Relaxed structures: I-42d SiO2(001) on P213 RuSi(100)

1 cell of SiO2(001) on 1 of RuSi(100), with [100] along [010]; the film is strained by −3.8% and −3.8% in the plane and +2.1% along its normal. The learned potential PET-MAD placed the film on the substrate, for up to three pairs of terminations. DFT then relaxed up to 6 Å on each side of the interface, with the rest of the substrate held and the rest of the film rigid, and the same atoms of each slab alone.

The strained slab of I-42d SiO2(001) alone (20 O and 10 Si atoms), relaxed in r2SCAN+rVV10:
30
Lattice="4.7012 0 0 0 4.7012 0 0 0 32" pbc="T T F"
O 2.743 0.051 6.879
Si 1.701 4.223 7.833
O 1.658 2.755 8.451
O 0.614 0.38 8.674
Si 1.019 1.714 9.491
O 4.475 2.374 10.269
O 2.128 1.253 10.58
Si 3.395 1.868 11.357
O 4.074 0.736 12.289
O 2.894 3.09 12.278
Si 3.491 4.254 13.218
O 4.667 3.661 14.149
O 2.317 0.15 14.15
Si 1.141 4.255 15.08
O 0.547 0.727 16.012
O 1.734 3.078 16.01
Si 1.14 1.904 16.942
O 2.317 1.311 17.873
O 4.667 2.5 17.874
Si 3.492 1.904 18.803
O 4.078 0.723 19.735
O 2.897 3.064 19.751
Si 3.394 4.294 20.662
O 2.122 0.213 21.434
O 4.462 3.795 21.767
Si 1.027 4.431 22.524
O 0.633 1.037 23.393
O 1.691 3.368 23.533
Si 1.691 1.933 24.23
O 2.659 1.48 25.292
